Relaxed structures: I41/amd ScVO4(101) on R3m InGaZnO4(11-20)

3 cells of ScVO4(101) on 2 of InGaZnO4(11-20), with [10-1] along [2-201]; the film is strained by +3.1% and +2.8% in the plane and −2.5% along its normal. The learned potential PET-MAD placed the film on the substrate, for up to three pairs of terminations. DFT then relaxed up to 6 Å on each side of the interface, with the rest of the substrate held and the rest of the film rigid, and the same atoms of each slab alone.

The interface (22 Ga, 22 In, 184 O, 24 Sc, 24 V and 22 Zn atoms), relaxed in r2SCAN+rVV10:
298
Lattice="-3.822 8.5737 0 -11.4659 0 0 0 0 48" pbc="T T F"
O -13.31 4.18 6.597
O -7.577 4.18 6.597
O -13.363 7.833 6.627
O -7.63 7.833 6.627
O -11.153 2.14 6.707
O -5.42 2.14 6.707
O -9.683 5.733 6.74
O -3.95 5.733 6.74
In -9.531 3.436 6.854
In -3.798 3.436 6.854
Ga -13.57 6.018 6.868
Ga -7.837 6.018 6.868
Zn -11.1 0.28 6.966
Zn -5.367 0.28 6.966
O -10.439 8.067 8.235
O -4.706 8.067 8.235
Zn -12.371 8.566 8.249
Zn -6.638 8.566 8.249
O -8.553 2 8.267
O -2.82 2 8.267
In -12.398 3.05 8.268
In -6.665 3.05 8.268
Ga -10.542 6.088 8.349
Ga -4.809 6.088 8.349
O -12.428 6.097 8.412
O -6.695 6.097 8.412
O -10.586 4.138 8.581
O -4.853 4.138 8.581
O -11.488 1.94 9.997
O -5.755 1.94 9.997
In -9.554 2.963 10.024
In -3.821 2.963 10.024
O -7.678 4.095 9.991
O -1.945 4.095 9.991
Ga -13.383 6.053 10.028
Ga -7.65 6.053 10.028
O -9.55 6.177 10.006
O -3.817 6.177 10.006
O -13.33 8.072 9.961
O -7.597 8.072 9.961
Zn -15.267 8.552 10.017
Zn -9.534 8.552 10.017
Zn -8.599 0.006 11.654
Zn -2.866 0.006 11.654
O -8.599 1.974 11.654
O -2.866 1.974 11.654
In -12.421 3.033 11.654
In -6.688 3.033 11.654
O -10.51 4.107 11.654
O -4.777 4.107 11.654
O -12.421 6.074 11.654
Ga -10.51 6.055 11.654
O -6.688 6.074 11.654
Ga -4.777 6.055 11.654
O -10.51 8.024 11.654
O -4.777 8.024 11.654
Zn -11.466 0.006 13.309
Zn -5.733 0.006 13.309
O -11.466 1.974 13.309
O -5.733 1.974 13.309
In -9.555 3.033 13.309
In -3.822 3.033 13.309
O -7.644 4.107 13.309
O -1.911 4.107 13.309
Ga -13.377 6.055 13.309
O -9.555 6.074 13.309
Ga -7.644 6.055 13.309
O -3.822 6.074 13.309
O -13.377 8.024 13.309
O -7.644 8.024 13.309
Zn -8.599 0.006 14.963
Zn -2.866 0.006 14.963
O -8.599 1.974 14.963
O -2.866 1.974 14.963
In -12.421 3.033 14.963
In -6.688 3.033 14.963
O -10.51 4.107 14.963
O -4.777 4.107 14.963
O -12.421 6.074 14.963
Ga -10.51 6.055 14.963
O -6.688 6.074 14.963
Ga -4.777 6.055 14.963
O -10.51 8.024 14.963
O -4.777 8.024 14.963
Zn -11.466 0.006 16.619
Zn -5.733 0.006 16.619
O -11.466 1.974 16.619
O -5.733 1.974 16.619
In -9.555 3.033 16.619
In -3.822 3.033 16.619
O -7.644 4.107 16.619
O -1.911 4.107 16.619
Ga -13.377 6.055 16.619
O -9.555 6.074 16.619
Ga -7.644 6.055 16.619
O -3.822 6.074 16.619
O -13.377 8.024 16.619
O -7.644 8.024 16.619
Zn -8.599 0.006 18.273
Zn -2.866 0.006 18.273
O -8.599 1.974 18.273
O -2.866 1.974 18.273
In -12.421 3.033 18.273
In -6.688 3.033 18.273
O -10.51 4.107 18.273
O -4.777 4.107 18.273
O -12.421 6.074 18.273
Ga -10.51 6.055 18.273
O -6.688 6.074 18.273
Ga -4.777 6.055 18.273
O -10.51 8.024 18.273
O -4.777 8.024 18.273
O -9.455 6.109 19.826
O -13.457 8.03 19.847
Zn -5.624 0.017 19.852
Zn -0.03 0.056 19.915
O -11.458 2.015 19.922
O -5.711 1.969 19.934
In -9.523 3.077 19.894
O -7.601 4.074 19.947
O -1.953 4.084 19.95
Ga -7.578 6.036 19.942
O -3.864 6.016 19.943
Ga -13.415 6.066 19.895
In -3.835 3.005 19.976
O -7.525 8.076 20.059
O -10.602 8.094 21.346
O -12.375 6.112 21.436
Ga -10.475 6.157 21.434
Zn -8.641 0.07 21.454
O -10.452 4.238 21.506
O -6.624 6.008 21.545
O -8.677 2.02 21.563
In -12.339 3.098 21.575
Ga -4.766 6.109 21.605
O -4.665 8.073 21.641
In -6.717 2.902 21.683
O -4.869 3.953 21.682
Zn -2.753 0.049 21.774
O -2.813 2.08 21.843
O -9.358 6.484 22.921
In -9.573 3.219 23.146
O -3.68 5.776 23.055
Ga -13.33 6.229 23.113
O -13.326 8.049 23.093
Zn -11.28 0.236 23.176
O -11.32 2.145 23.178
Ga -7.617 5.975 23.219
Zn -9.77 8.322 23.158
In -3.539 3.629 23.253
O -7.693 4.086 23.268
O -12.914 4.367 23.269
O -6.367 1.552 23.377
O -6.743 7.643 23.559
O -10.121 4.468 25.004
Sc -12.215 4.121 25.146
O -3.862 7.997 25.076
Sc -7.066 1.549 25.246
O -2.707 3.154 25.153
O -12.966 6.252 25.165
O -7.669 5.949 25.301
Sc -5.826 7.306 25.287
O -8.94 0.611 25.428
O -10.113 8.106 25.501
O -4.993 5.271 25.571
O -5.095 2.063 25.658
V -13.684 7.806 25.704
O -11.505 2.227 25.789
V -8.683 4.762 25.988
O -2.85 0.407 26.204
V -3.542 2.002 26.182
O -7.866 3.248 26.18
V -5.042 5.321 27.24
V -10.155 8.14 27.2
O -12.207 4.152 27.284
O -7.001 1.127 27.446
V -11.487 2.518 27.401
O -5.723 6.905 27.418
O -13.783 7.63 27.402
O -8.967 5.145 27.593
O -3.518 2.355 27.824
O -5.944 4.083 28.03
O -3.513 5.158 28.004
O -11.082 6.915 27.954
O -8.644 7.985 28.012
O -9.917 2.31 28.071
O -0.849 1.229 28.17
Sc -7.773 2.888 28.336
Sc -2.713 0.04 28.351
Sc -12.94 5.822 28.355
Sc -9.305 6.316 29.432
Sc -10.578 0.605 29.468
Sc -4.221 3.489 29.475
O -8.477 1.192 29.776
O -6.034 2.262 29.779
O -2.103 4.072 29.784
O -11.132 5.113 29.765
O -7.197 6.911 29.759
O -4.72 7.942 29.792
O -3.224 1.205 30.009
O -8.32 4.141 29.967
O -13.428 7.034 29.963
V -6.957 1.047 30.537
O -11.384 2.301 30.53
V -12.053 3.905 30.537
O -5.014 5.159 30.53
V -5.683 6.763 30.537
O -10.11 8.017 30.53
O -10.383 0.24 31.663
V -3.348 1.493 31.658
O -4.013 3.098 31.663
V -8.444 4.351 31.658
O -9.109 5.956 31.663
V -13.54 7.209 31.658
O -7.071 1.314 32.203
O -12.167 4.172 32.203
O -5.797 7.03 32.203
O -4.248 0.272 32.453
O -1.859 1.384 32.477
O -9.344 3.13 32.453
O -6.954 4.242 32.477
O -2.974 5.988 32.453
O -12.05 7.1 32.477
Sc -11.173 1.927 32.727
Sc -4.803 4.785 32.727
Sc -9.899 7.643 32.727
Sc -7.606 2.479 33.895
Sc -12.702 5.337 33.895
Sc -6.332 8.195 33.895
O -0.358 0.166 34.144
O -5.454 3.023 34.144
O -10.55 5.881 34.144
O -9.432 1.274 34.174
O -3.062 4.132 34.174
O -8.158 6.99 34.174
O -6.61 0.231 34.421
O -11.706 3.089 34.421
O -5.336 5.947 34.421
V -10.336 0.054 34.965
O -3.297 1.309 34.959
V -3.966 2.912 34.965
O -8.393 4.167 34.959
V -9.062 5.77 34.965
O -13.489 7.024 34.959
V -6.727 0.5 36.086
O -7.393 2.105 36.091
V -11.823 3.358 36.086
O -12.489 4.963 36.091
V -5.453 6.216 36.086
O -6.119 7.821 36.091
O -10.45 0.321 36.631
O -4.081 3.179 36.631
O -9.177 6.037 36.631
O -5.206 0.369 36.843
O -1.297 2.158 36.842
O -10.302 3.227 36.843
O -6.393 5.015 36.842
O -3.932 6.085 36.843
O -11.489 7.873 36.842
Sc -3.117 0.977 37.158
Sc -8.213 3.835 37.158
Sc -13.309 6.693 37.158
Sc -10.942 1.421 38.317
Sc -4.572 4.279 38.317
Sc -9.668 7.137 38.317
O -1.353 0.347 38.588
O -8.889 2.109 38.583
O -6.449 3.205 38.588
O -2.519 4.967 38.583
O -11.545 6.063 38.588
O -7.615 7.825 38.583
O -3.632 2.15 38.951
O -8.728 5.008 38.951
O -13.824 7.865 38.951
O -6.637 0.342 39.195
O -11.733 3.199 39.195
O -5.363 6.057 39.195
V -7.356 1.957 39.314
V -12.452 4.815 39.314
V -6.082 7.673 39.314
O -10.807 1.123 40.641
O -4.437 3.981 40.641
O -9.533 6.839 40.641
V -3.72 2.361 40.65
V -8.816 5.219 40.65
V -13.912 8.077 40.65
O -7.387 2.013 40.968
O -12.483 4.871 40.968
O -6.113 7.729 40.968
Sc -6.517 0.065 41.167
Sc -11.613 2.922 41.167
Sc -5.243 5.78 41.167
O -4.755 1.212 41.361
O -2.169 2.365 41.354
O -9.851 4.07 41.361
O -7.265 5.223 41.354
O -3.481 6.928 41.361
O -12.361 8.081 41.354

The strained slab of I41/amd ScVO4(101) alone (96 O, 24 Sc and 24 V atoms), relaxed in r2SCAN+rVV10:
144
Lattice="-3.822 8.5737 0 -11.4659 0 0 0 0 30.24" pbc="T T F"
O -8.946 0.386 7.076
O -5.166 2.086 7.079
O -2.576 3.244 7.076
O -10.262 4.944 7.079
O -7.672 6.102 7.076
O -3.892 7.802 7.079
Sc -7.184 1.524 7.272
Sc -12.28 4.383 7.272
Sc -5.91 7.24 7.272
O -11.413 2.439 7.478
O -5.043 5.297 7.478
O -10.139 8.155 7.478
O -2.893 0.47 7.808
V -3.614 2.092 7.785
O -7.99 3.328 7.808
V -8.71 4.95 7.785
O -13.085 6.186 7.808
V -13.806 7.808 7.785
V -11.446 2.499 9.132
V -5.076 5.357 9.132
V -10.172 8.215 9.132
O -7.068 1.257 9.25
O -12.164 4.115 9.25
O -5.794 6.973 9.25
O -3.709 2.319 9.48
O -8.805 5.177 9.48
O -13.901 8.035 9.48
O -0.886 1.249 9.856
O -9.91 2.354 9.86
O -5.982 4.107 9.856
O -3.54 5.212 9.86
O -11.078 6.965 9.856
O -8.636 8.069 9.86
Sc -2.765 0.182 10.122
Sc -7.862 3.04 10.122
Sc -12.957 5.898 10.122
Sc -10.576 0.611 11.275
Sc -4.207 3.469 11.275
Sc -9.303 6.327 11.275
O -8.493 1.244 11.595
O -6.028 2.292 11.605
O -2.123 4.102 11.595
O -11.123 5.15 11.605
O -7.219 6.96 11.595
O -4.754 8.008 11.605
O -3.241 1.324 11.789
O -8.337 4.182 11.789
O -13.433 7.04 11.789
O -11.4 2.345 12.344
O -5.03 5.203 12.344
O -10.126 8.061 12.344
V -6.973 1.091 12.351
V -12.069 3.949 12.351
V -5.699 6.807 12.351
O -10.399 0.284 13.477
V -3.364 1.537 13.472
O -4.029 3.142 13.477
V -8.46 4.395 13.472
O -9.125 6 13.477
V -13.556 7.253 13.472
O -7.087 1.358 14.017
O -12.183 4.216 14.017
O -5.813 7.074 14.017
O -4.264 0.316 14.267
O -1.874 1.428 14.29
O -9.36 3.174 14.267
O -6.97 4.286 14.29
O -2.99 6.032 14.267
O -12.066 7.144 14.29
Sc -11.189 1.971 14.54
Sc -4.819 4.829 14.54
Sc -9.915 7.686 14.54
Sc -7.622 2.523 15.709
Sc -12.718 5.381 15.709
Sc -6.348 8.239 15.709
O -0.374 0.209 15.958
O -9.448 1.318 15.988
O -5.47 3.067 15.958
O -3.078 4.176 15.988
O -10.566 5.925 15.958
O -8.174 7.034 15.988
O -6.626 0.275 16.235
O -11.722 3.133 16.235
O -5.352 5.991 16.235
V -10.352 0.098 16.779
O -3.313 1.353 16.772
V -3.982 2.956 16.779
O -8.409 4.21 16.772
V -9.078 5.814 16.779
O -13.505 7.068 16.772
V -6.743 0.544 17.9
O -7.409 2.149 17.905
V -11.839 3.402 17.9
O -12.505 5.007 17.905
V -5.469 6.26 17.9
O -6.135 7.865 17.905
O -10.466 0.365 18.445
O -4.096 3.223 18.445
O -9.192 6.081 18.445
O -5.222 0.413 18.656
O -1.313 2.201 18.656
O -10.318 3.271 18.656
O -6.409 5.059 18.656
O -3.948 6.129 18.656
O -11.505 7.917 18.656
Sc -3.133 1.021 18.971
Sc -8.229 3.879 18.971
Sc -13.325 6.737 18.971
Sc -10.957 1.465 20.131
Sc -4.588 4.323 20.131
Sc -9.684 7.181 20.131
O -1.369 0.391 20.402
O -8.905 2.153 20.396
O -6.465 3.249 20.402
O -2.535 5.011 20.396
O -11.561 6.107 20.402
O -7.631 7.869 20.396
O -3.648 2.193 20.764
O -8.744 5.051 20.764
O -13.84 7.909 20.764
O -6.653 0.385 21.009
O -11.749 3.243 21.009
O -5.379 6.101 21.009
V -7.371 2.001 21.127
V -12.468 4.859 21.127
V -6.097 7.717 21.127
O -10.823 1.167 22.455
V -3.736 2.405 22.464
O -4.453 4.025 22.455
V -8.832 5.263 22.464
O -9.549 6.883 22.455
V -13.928 8.121 22.464
O -7.403 2.057 22.781
O -12.498 4.915 22.781
O -6.129 7.773 22.781
Sc -6.533 0.108 22.98
Sc -11.629 2.966 22.98
Sc -5.259 5.824 22.98
O -4.771 1.256 23.174
O -2.185 2.409 23.167
O -9.867 4.114 23.174
O -7.28 5.267 23.167
O -3.497 6.972 23.174
O -12.377 8.125 23.167
